Relaxed crystal structures

Na5VS4Cl2 (Amm2), relaxed in r2SCAN+rVV10:
{"group": "Amm2", "cell": {"a": 8.005, "b": 10.711, "c": 6.702}, "sites": [["Na", "2a", 0, 0, 0], ["Na", "8f", 0.2546, 0.1969, 0.4895], ["V", "2b", 0.5, 0, 0.9762], ["S", "4c", 0.2849, 0, 0.7833], ["S", "4e", 0.5, 0.1593, 0.1727], ["Cl", "4d", 0, 0.1983, 0.2283]]}

Na3SCl (R3c), relaxed in r2SCAN+rVV10:
{"group": "R3c", "cell": {"a": 6.995, "c": 17.797}, "sites": [["S", "6a", 0, 0, 0], ["Cl", "6a", 0, 0, 0.2795], ["Na", "18b", 0.0549, 0.3709, 0.0628]]}

NaCl3 (R-3m), relaxed in r2SCAN+rVV10:
{"group": "R-3m", "cell": {"a": 4.198, "c": 21.763}, "sites": [["Na", "3a", 0, 0, 0], ["Cl", "3b", 0, 0, 0.5], ["Cl", "6c", 0, 0, 0.3949]]}

Na3SCl (P63mc), relaxed in r2SCAN+rVV10:
{"group": "P6_3mc", "cell": {"a": 4.549, "c": 14.368}, "sites": [["S", "2a", 0, 0, 0], ["Na", "2a", 0, 0, 0.1973], ["Na", "2b", "1/3", "2/3", 0.0489], ["Cl", "2b", "1/3", "2/3", 0.2385], ["Na", "2b", "1/3", "2/3", 0.4256]]}

Na7S2Cl3 (P3m1), relaxed in r2SCAN+rVV10:
{"group": "P3m1", "cell": {"a": 4.618, "c": 16.133}, "sites": [["S", "1a", 0, 0, 0], ["Na", "1b", "1/3", "2/3", 0.0567], ["Na", "1a", 0, 0, 0.1717], ["S", "1b", "1/3", "2/3", 0.2328], ["Na", "1c", "2/3", "1/3", 0.2782], ["Na", "1b", "1/3", "2/3", 0.4171], ["Cl", "1c", "2/3", "1/3", 0.4419], ["Na", "1c", "2/3", "1/3", 0.6152], ["Cl", "1a", 0, 0, 0.618], ["Cl", "1c", "2/3", "1/3", 0.7876], ["Na", "1a", 0, 0, 0.7917], ["Na", "1c", "2/3", "1/3", 0.9497]]}

Na7S2Cl3 (P3m1), relaxed in r2SCAN+rVV10:
{"group": "P3m1", "cell": {"a": 4.607, "c": 16.321}, "sites": [["S", "1a", 0, 0, 0], ["Na", "1b", "1/3", "2/3", 0.0565], ["Na", "1a", 0, 0, 0.1696], ["S", "1b", "1/3", "2/3", 0.2312], ["Na", "1c", "2/3", "1/3", 0.2742], ["Na", "1b", "1/3", "2/3", 0.4153], ["Cl", "1c", "2/3", "1/3", 0.436], ["Na", "1c", "2/3", "1/3", 0.6022], ["Cl", "1b", "1/3", "2/3", 0.6024], ["Na", "1b", "1/3", "2/3", 0.7688], ["Cl", "1c", "2/3", "1/3", 0.7769], ["Na", "1c", "2/3", "1/3", 0.9445]]}

Na2S (P63mc), relaxed in r2SCAN+rVV10:
{"group": "P6_3mc", "cell": {"a": 4.536, "c": 15.03}, "sites": [["S", "2a", 0, 0, 0], ["Na", "2b", "1/3", "2/3", 0.0678], ["Na", "2a", 0, 0, 0.1902], ["S", "2b", "1/3", "2/3", 0.2532], ["Na", "2b", "1/3", "2/3", 0.8173], ["Na", "2b", "1/3", "2/3", 0.4401]]}

Na2S (P63mc), relaxed in PBEsol:
{"group": "P6_3mc", "cell": {"a": 4.512, "c": 7.377}, "sites": [["S", "2b", "1/3", "2/3", 0], ["Na", "2b", "1/3", "2/3", 0.388], ["Na", "2a", 0, 0, 0.1527]]}

Na2S (R3m), relaxed in r2SCAN+rVV10:
{"group": "R3m", "cell": {"a": 4.522, "c": 33.637}, "sites": [["S", "3a", 0, 0, 0], ["S", "3a", 0, 0, 0.7801], ["S", "3a", 0, 0, 0.2228], ["Na", "3a", 0, 0, 0.6977], ["Na", "3a", 0, 0, 0.0857], ["Na", "3a", 0, 0, 0.4763], ["Na", "3a", 0, 0, 0.8638], ["Na", "3a", 0, 0, 0.5879], ["Na", "3a", 0, 0, 0.3068]]}

Na2S (P63mc), relaxed in r2SCAN+rVV10:
{"group": "P6_3mc", "cell": {"a": 4.512, "c": 7.165}, "sites": [["S", "2b", "1/3", "2/3", 0], ["Na", "2b", "1/3", "2/3", 0.3978], ["Na", "2a", 0, 0, 0.1709]]}

Na2S (R3m), relaxed in r2SCAN:
{"group": "R3m", "cell": {"a": 4.538, "c": 33.977}, "sites": [["S", "3a", 0, 0, 0], ["S", "3a", 0, 0, 0.7794], ["S", "3a", 0, 0, 0.2225], ["Na", "3a", 0, 0, 0.6971], ["Na", "3a", 0, 0, 0.0848], ["Na", "3a", 0, 0, 0.4747], ["Na", "3a", 0, 0, 0.863], ["Na", "3a", 0, 0, 0.5866], ["Na", "3a", 0, 0, 0.3063]]}
